Relaxed structures from a DFT study of the reaction As (adatom) + Si (top layer) → As (top layer) + Si (adatom) (incorporation of an adatom) on clean Si(001)-2×1, strained by −1.5% in its plane

They can include metastable forms and reference structures, such as a clean host or a free molecule. Learned potentials proposed many of the starting structures, and made any amorphous part.

A slab (AsH32Si112, net moment 1 μB), relaxed in r2SCAN+rVV10 with the first 64 atoms held:
145
Lattice="15.1441 0 0 0 15.1441 0 0 0 22.5" pbc="T T F"
H 1.893 0.771 6
H 5.679 0.771 6
H 9.465 0.771 6
H 13.251 0.771 6
H 1.893 3.015 6
H 5.679 3.015 6
H 9.465 3.015 6
H 13.251 3.015 6
H 1.893 4.557 6
H 5.679 4.557 6
H 9.465 4.557 6
H 13.251 4.557 6
H 1.893 6.801 6
H 5.679 6.801 6
H 9.465 6.801 6
H 13.251 6.801 6
H 1.893 8.343 6
H 5.679 8.343 6
H 9.465 8.343 6
H 13.251 8.343 6
H 1.893 10.587 6
H 5.679 10.587 6
H 9.465 10.587 6
H 13.251 10.587 6
H 1.893 12.129 6
H 5.679 12.129 6
H 9.465 12.129 6
H 13.251 12.129 6
H 1.893 14.373 6
H 5.679 14.373 6
H 9.465 14.373 6
H 13.251 14.373 6
Si 1.893 1.893 6.98
Si 5.679 1.893 6.98
Si 9.465 1.893 6.98
Si 13.251 1.893 6.98
Si 1.893 5.679 6.98
Si 5.679 5.679 6.98
Si 9.465 5.679 6.98
Si 13.251 5.679 6.98
Si 1.893 9.465 6.98
Si 5.679 9.465 6.98
Si 9.465 9.465 6.98
Si 13.251 9.465 6.98
Si 1.893 13.251 6.98
Si 5.679 13.251 6.98
Si 9.465 13.251 6.98
Si 13.251 13.251 6.98
Si 0 1.893 8.354
Si 3.786 1.893 8.354
Si 7.572 1.893 8.354
Si 11.358 1.893 8.354
Si 0 5.679 8.354
Si 3.786 5.679 8.354
Si 7.572 5.679 8.354
Si 11.358 5.679 8.354
Si 0 9.465 8.354
Si 3.786 9.465 8.354
Si 7.572 9.465 8.354
Si 11.358 9.465 8.354
Si 0 13.251 8.354
Si 3.786 13.251 8.354
Si 7.572 13.251 8.354
Si 11.358 13.251 8.354
Si 3.788 0.01 9.711
Si 7.527 0.001 9.726
Si 11.377 0.005 9.729
Si 15.081 0.002 9.724
Si 3.851 3.784 9.73
Si 7.549 3.784 9.728
Si 11.401 3.778 9.742
Si 15.123 3.786 9.722
Si 3.815 7.577 9.734
Si 7.514 7.577 9.728
Si 11.375 7.579 9.728
Si 15.088 7.572 9.722
Si 3.832 11.346 9.705
Si 7.566 11.353 9.727
Si 11.42 11.355 9.729
Si 15.132 11.357 9.722
Si 9.465 3.748 11.039
Si 1.916 3.788 10.998
Si 1.872 7.576 11.002
Si 9.437 7.61 11.015
Si 1.922 11.361 11.003
Si 9.5 11.358 11.026
Si 1.863 15.143 11.005
Si 9.45 15.138 11.024
Si 5.64 0.027 11.146
Si 5.686 11.325 11.143
Si 13.229 0.001 11.192
Si 5.713 3.781 11.206
Si 13.278 3.779 11.191
Si 5.668 7.595 11.212
Si 13.23 7.575 11.185
Si 13.29 11.36 11.185
Si 1.891 1.897 12.344
Si 1.894 5.68 12.342
Si 9.468 5.69 12.306
Si 1.901 9.468 12.348
Si 9.457 1.857 12.418
Si 9.455 9.48 12.407
Si 9.557 13.25 12.359
Si 1.917 13.251 12.355
Si 5.619 13.245 12.468
Si 5.679 1.878 12.629
Si 13.253 1.895 12.619
Si 5.663 5.691 12.611
Si 13.264 5.68 12.596
Si 13.27 9.464 12.6
Si 13.278 13.249 12.6
Si 5.702 9.488 12.654
Si 7.616 13.207 13.643
Si 11.255 5.568 13.843
Si 7.685 5.747 13.833
Si 0.101 1.772 13.894
Si 3.684 2.01 13.884
Si 11.265 1.962 13.902
Si 3.681 5.571 13.895
Si 0.101 5.786 13.888
Si 0.106 9.355 13.89
Si 3.694 9.592 13.899
Si 11.305 9.654 13.904
Si 3.733 13.139 13.886
Si 11.313 13.157 13.887
Si 0.114 13.358 13.881
Si 7.636 1.739 13.978
Si 7.702 9.571 13.963
Si 0.991 3.778 14.63
Si 2.796 7.584 14.63
Si 10.489 7.622 14.561
Si 1.007 11.359 14.628
Si 2.823 15.135 14.622
Si 8.582 3.754 14.676
Si 10.729 15.118 14.984
Si 8.492 11.501 15.14
Si 8.376 14.949 15.159
Si 10.796 3.796 15.344
As 8.216 7.592 15.301
Si 3.207 3.786 15.394
Si 0.582 7.571 15.385
Si 3.228 11.373 15.394
Si 10.871 11.406 15.414
Si 0.607 15.131 15.384
Si 7.05 13.178 15.975

A slab (AsH32Si112, net moment 1 μB), relaxed in r2SCAN+rVV10 with the first 64 atoms held:
145
Lattice="15.1441 0 0 0 15.1441 0 0 0 22.5" pbc="T T F"
H 1.893 0.771 6
H 5.679 0.771 6
H 9.465 0.771 6
H 13.251 0.771 6
H 1.893 3.015 6
H 5.679 3.015 6
H 9.465 3.015 6
H 13.251 3.015 6
H 1.893 4.557 6
H 5.679 4.557 6
H 9.465 4.557 6
H 13.251 4.557 6
H 1.893 6.801 6
H 5.679 6.801 6
H 9.465 6.801 6
H 13.251 6.801 6
H 1.893 8.343 6
H 5.679 8.343 6
H 9.465 8.343 6
H 13.251 8.343 6
H 1.893 10.587 6
H 5.679 10.587 6
H 9.465 10.587 6
H 13.251 10.587 6
H 1.893 12.129 6
H 5.679 12.129 6
H 9.465 12.129 6
H 13.251 12.129 6
H 1.893 14.373 6
H 5.679 14.373 6
H 9.465 14.373 6
H 13.251 14.373 6
Si 1.893 1.893 6.98
Si 5.679 1.893 6.98
Si 9.465 1.893 6.98
Si 13.251 1.893 6.98
Si 1.893 5.679 6.98
Si 5.679 5.679 6.98
Si 9.465 5.679 6.98
Si 13.251 5.679 6.98
Si 1.893 9.465 6.98
Si 5.679 9.465 6.98
Si 9.465 9.465 6.98
Si 13.251 9.465 6.98
Si 1.893 13.251 6.98
Si 5.679 13.251 6.98
Si 9.465 13.251 6.98
Si 13.251 13.251 6.98
Si 0 1.893 8.354
Si 3.786 1.893 8.354
Si 7.572 1.893 8.354
Si 11.358 1.893 8.354
Si 0 5.679 8.354
Si 3.786 5.679 8.354
Si 7.572 5.679 8.354
Si 11.358 5.679 8.354
Si 0 9.465 8.354
Si 3.786 9.465 8.354
Si 7.572 9.465 8.354
Si 11.358 9.465 8.354
Si 0 13.251 8.354
Si 3.786 13.251 8.354
Si 7.572 13.251 8.354
Si 11.358 13.251 8.354
Si 3.8 0.002 9.725
Si 7.51 0.002 9.731
Si 11.361 0.003 9.728
Si 15.094 0.011 9.708
Si 3.845 3.787 9.724
Si 7.566 3.784 9.741
Si 11.412 3.782 9.737
Si 15.111 3.781 9.737
Si 3.803 7.571 9.718
Si 7.526 7.579 9.733
Si 11.393 7.575 9.717
Si 15.083 7.574 9.728
Si 0.001 11.348 9.707
Si 3.846 11.356 9.722
Si 7.55 11.352 9.728
Si 11.403 11.357 9.726
Si 1.861 -0.001 11.003
Si 9.43 0.011 11.026
Si 9.5 3.746 11.049
Si 1.914 3.78 11
Si 1.87 7.569 10.999
Si 9.472 7.6 11.006
Si 1.921 11.362 11.005
Si 9.479 11.383 11.024
Si 13.238 0.034 11.148
Si 13.294 11.334 11.139
Si 5.642 0.004 11.19
Si 5.703 3.781 11.19
Si 13.26 3.755 11.222
Si 5.649 7.574 11.181
Si 13.222 7.572 11.201
Si 5.698 11.363 11.191
Si 1.89 5.676 12.341
Si 9.484 5.696 12.32
Si 1.893 9.462 12.341
Si 1.881 1.891 12.352
Si 9.483 1.867 12.435
Si 9.487 9.488 12.372
Si 1.864 13.252 12.354
Si 9.365 13.267 12.368
Si 13.303 13.252 12.469
Si 5.671 1.896 12.615
Si 5.654 5.686 12.599
Si 13.258 5.672 12.61
Si 5.653 9.457 12.602
Si 13.261 9.478 12.612
Si 5.65 13.256 12.604
Si 13.204 1.86 12.669
Si 11.308 13.257 13.647
Si 7.679 5.725 13.815
Si 7.669 9.441 13.828
Si 7.634 1.742 13.921
Si 0.08 1.765 13.894
Si 3.68 2.004 13.889
Si 11.267 5.527 13.889
Si 3.677 5.567 13.895
Si 0.1 5.782 13.889
Si 0.103 9.349 13.883
Si 3.676 9.587 13.898
Si 11.296 9.646 13.946
Si 3.667 13.146 13.879
Si 7.608 13.347 13.902
Si 0.046 13.362 13.886
Si 11.223 1.823 14.016
Si 2.776 0.003 14.627
Si 8.547 3.729 14.65
Si 0.978 3.768 14.632
Si 2.786 7.577 14.629
Si 10.467 7.578 14.595
Si 0.961 11.37 14.622
Si 8.192 11.378 15.006
Si 10.423 14.993 15.12
Si 10.546 11.54 15.175
As 8.174 7.568 15.284
Si 10.755 3.743 15.369
Si 3.195 3.782 15.389
Si 0.571 7.568 15.388
Si 3.178 11.375 15.387
Si 0.556 15.13 15.388
Si 8.048 15.107 15.421
Si 11.868 13.331 15.974

A slab (AsH32Si112, net moment 1 μB), relaxed in r2SCAN+rVV10 with the first 64 atoms held:
145
Lattice="15.1441 0 0 0 15.1441 0 0 0 22.5" pbc="T T F"
H 1.893 0.771 6
H 5.679 0.771 6
H 9.465 0.771 6
H 13.251 0.771 6
H 1.893 3.015 6
H 5.679 3.015 6
H 9.465 3.015 6
H 13.251 3.015 6
H 1.893 4.557 6
H 5.679 4.557 6
H 9.465 4.557 6
H 13.251 4.557 6
H 1.893 6.801 6
H 5.679 6.801 6
H 9.465 6.801 6
H 13.251 6.801 6
H 1.893 8.343 6
H 5.679 8.343 6
H 9.465 8.343 6
H 13.251 8.343 6
H 1.893 10.587 6
H 5.679 10.587 6
H 9.465 10.587 6
H 13.251 10.587 6
H 1.893 12.129 6
H 5.679 12.129 6
H 9.465 12.129 6
H 13.251 12.129 6
H 1.893 14.373 6
H 5.679 14.373 6
H 9.465 14.373 6
H 13.251 14.373 6
Si 1.893 1.893 6.98
Si 5.679 1.893 6.98
Si 9.465 1.893 6.98
Si 13.251 1.893 6.98
Si 1.893 5.679 6.98
Si 5.679 5.679 6.98
Si 9.465 5.679 6.98
Si 13.251 5.679 6.98
Si 1.893 9.465 6.98
Si 5.679 9.465 6.98
Si 9.465 9.465 6.98
Si 13.251 9.465 6.98
Si 1.893 13.251 6.98
Si 5.679 13.251 6.98
Si 9.465 13.251 6.98
Si 13.251 13.251 6.98
Si 0 1.893 8.354
Si 3.786 1.893 8.354
Si 7.572 1.893 8.354
Si 11.358 1.893 8.354
Si 0 5.679 8.354
Si 3.786 5.679 8.354
Si 7.572 5.679 8.354
Si 11.358 5.679 8.354
Si 0 9.465 8.354
Si 3.786 9.465 8.354
Si 7.572 9.465 8.354
Si 11.358 9.465 8.354
Si 0 13.251 8.354
Si 3.786 13.251 8.354
Si 7.572 13.251 8.354
Si 11.358 13.251 8.354
Si 7.567 0.003 9.729
Si 11.422 -0.001 9.729
Si 3.79 3.798 9.707
Si 7.523 3.786 9.724
Si 11.377 3.788 9.723
Si 15.089 3.787 9.718
Si 3.847 7.572 9.725
Si 7.544 7.567 9.727
Si 11.403 7.564 9.732
Si 15.127 7.573 9.721
Si 3.825 11.362 9.741
Si 7.521 11.36 9.74
Si 11.362 11.363 9.74
Si 15.087 11.358 9.724
Si 3.836 15.134 9.707
Si 15.133 15.141 9.722
Si 1.868 3.786 11.002
Si 9.451 3.766 11.019
Si 9.472 7.546 11.02
Si 1.917 7.577 11.001
Si 1.873 11.363 11
Si 1.924 15.142 11.003
Si 9.503 15.122 11.025
Si 5.637 3.83 11.146
Si 9.434 11.377 11.052
Si 13.232 3.779 11.176
Si 5.7 7.583 11.199
Si 13.275 7.576 11.18
Si 5.676 11.379 11.23
Si 13.225 11.36 11.185
Si 5.689 15.115 11.151
Si 13.291 15.127 11.184
Si 1.916 1.893 12.345
Si 1.888 5.682 12.342
Si 9.428 9.444 12.342
Si 1.894 9.47 12.346
Si 9.542 1.879 12.366
Si 9.402 5.64 12.377
Si 1.898 13.252 12.353
Si 9.434 13.269 12.422
Si 5.603 1.906 12.463
Si 13.299 1.884 12.582
Si 5.664 5.689 12.622
Si 13.284 5.679 12.583
Si 5.691 9.467 12.633
Si 13.26 9.462 12.601
Si 13.25 13.24 12.617
Si 5.715 13.285 12.662
Si 7.59 1.918 13.648
Si 11.279 5.7 13.83
Si 11.248 9.43 13.845
Si 11.357 1.693 13.895
Si 3.723 1.788 13.884
Si 0.123 1.993 13.877
Si 0.104 5.555 13.895
Si 7.642 5.659 13.93
Si 3.676 5.805 13.889
Si 3.689 9.364 13.889
Si 7.698 9.504 13.889
Si 0.098 9.578 13.889
Si 0.097 13.133 13.892
Si 3.699 13.379 13.894
Si 11.272 13.372 13.907
Si 7.691 13.31 14.003
Si 10.492 3.686 14.598
Si 2.814 3.786 14.619
Si 0.983 7.57 14.628
Si 2.805 11.373 14.632
Si 10.328 11.399 14.646
Si 1.007 15.132 14.624
Si 10.482 7.555 15.014
Si 8.48 0.15 15.113
Si 8.209 3.683 15.157
As 8.081 7.58 15.323
Si 8.126 11.36 15.315
Si 3.226 0.016 15.388
Si 0.597 3.768 15.386
Si 3.195 7.584 15.389
Si 0.587 11.356 15.389
Si 10.862 15.132 15.432
Si 7.019 1.774 15.973

A slab (AsH32Si112, net moment 1 μB), relaxed in r2SCAN+rVV10 with the first 64 atoms held:
145
Lattice="15.1441 0 0 0 15.1441 0 0 0 22.5" pbc="T T F"
H 1.893 0.771 6
H 5.679 0.771 6
H 9.465 0.771 6
H 13.251 0.771 6
H 1.893 3.015 6
H 5.679 3.015 6
H 9.465 3.015 6
H 13.251 3.015 6
H 1.893 4.557 6
H 5.679 4.557 6
H 9.465 4.557 6
H 13.251 4.557 6
H 1.893 6.801 6
H 5.679 6.801 6
H 9.465 6.801 6
H 13.251 6.801 6
H 1.893 8.343 6
H 5.679 8.343 6
H 9.465 8.343 6
H 13.251 8.343 6
H 1.893 10.587 6
H 5.679 10.587 6
H 9.465 10.587 6
H 13.251 10.587 6
H 1.893 12.129 6
H 5.679 12.129 6
H 9.465 12.129 6
H 13.251 12.129 6
H 1.893 14.373 6
H 5.679 14.373 6
H 9.465 14.373 6
H 13.251 14.373 6
Si 1.893 1.893 6.98
Si 5.679 1.893 6.98
Si 9.465 1.893 6.98
Si 13.251 1.893 6.98
Si 1.893 5.679 6.98
Si 5.679 5.679 6.98
Si 9.465 5.679 6.98
Si 13.251 5.679 6.98
Si 1.893 9.465 6.98
Si 5.679 9.465 6.98
Si 9.465 9.465 6.98
Si 13.251 9.465 6.98
Si 1.893 13.251 6.98
Si 5.679 13.251 6.98
Si 9.465 13.251 6.98
Si 13.251 13.251 6.98
Si 0 1.893 8.354
Si 3.786 1.893 8.354
Si 7.572 1.893 8.354
Si 11.358 1.893 8.354
Si 0 5.679 8.354
Si 3.786 5.679 8.354
Si 7.572 5.679 8.354
Si 11.358 5.679 8.354
Si 0 9.465 8.354
Si 3.786 9.465 8.354
Si 7.572 9.465 8.354
Si 11.358 9.465 8.354
Si 0 13.251 8.354
Si 3.786 13.251 8.354
Si 7.572 13.251 8.354
Si 11.358 13.251 8.354
Si 3.806 0.006 9.735
Si 7.508 0 9.728
Si 11.374 -0.001 9.723
Si 15.097 0.007 9.739
Si 3.838 3.786 9.721
Si 7.574 3.774 9.703
Si 11.413 3.784 9.724
Si 15.122 3.784 9.726
Si 3.791 7.57 9.727
Si 7.527 7.582 9.705
Si 11.382 7.575 9.71
Si 15.079 7.573 9.729
Si 3.841 11.356 9.737
Si 7.537 11.355 9.736
Si 11.412 11.36 9.729
Si 15.136 11.355 9.74
Si 1.882 0.023 11.041
Si 1.912 3.807 11.012
Si 9.487 3.782 11.009
Si 1.855 7.594 11.023
Si 9.451 7.574 10.981
Si 1.928 11.341 11.042
Si 9.478 11.361 11.007
Si 9.438 15.139 11.003
Si 5.729 3.749 11.136
Si 5.671 7.604 11.143
Si 13.269 3.788 11.186
Si 13.212 7.588 11.184
Si 5.69 11.332 11.222
Si 13.273 11.359 11.193
Si 5.651 15.133 11.205
Si 13.222 15.138 11.188
Si 9.468 1.886 12.347
Si 9.479 5.69 12.323
Si 9.494 9.456 12.325
Si 1.925 1.945 12.395
Si 1.818 5.691 12.361
Si 1.922 9.452 12.415
Si 1.905 13.259 12.365
Si 9.462 13.252 12.354
Si 5.748 5.673 12.457
Si 5.707 1.896 12.613
Si 13.233 1.888 12.597
Si 13.192 5.689 12.584
Si 13.239 9.474 12.615
Si 5.68 13.237 12.629
Si 13.255 13.252 12.616
Si 5.634 9.427 12.66
Si 3.766 5.67 13.653
Si 7.669 5.755 13.823
Si 7.689 9.373 13.826
Si 0.071 1.785 13.883
Si 7.684 1.771 13.898
Si 3.749 2 13.942
Si 11.256 1.997 13.892
Si 11.216 5.602 13.873
Si 15.142 5.864 13.879
Si 0.078 9.352 13.893
Si 11.236 9.546 13.875
Si 3.698 13.109 13.918
Si 11.263 13.145 13.891
Si 0.105 13.355 13.891
Si 7.672 13.355 13.903
Si 3.656 9.408 14.004
Si 0.797 3.845 14.595
Si 8.579 3.775 14.632
Si 0.984 11.341 14.641
Si 8.588 11.358 14.643
Si 10.365 15.14 14.636
Si 2.821 15.126 14.664
Si 10.614 7.575 14.956
Si 2.867 7.427 15.105
Si 3.081 3.929 15.165
As 8.192 7.562 15.316
Si 0.596 0.006 15.368
Si 10.788 3.8 15.356
Si 0.488 7.583 15.415
Si 3.19 11.308 15.381
Si 10.796 11.346 15.357
Si 8.152 15.137 15.404
Si 4.313 5.796 15.983
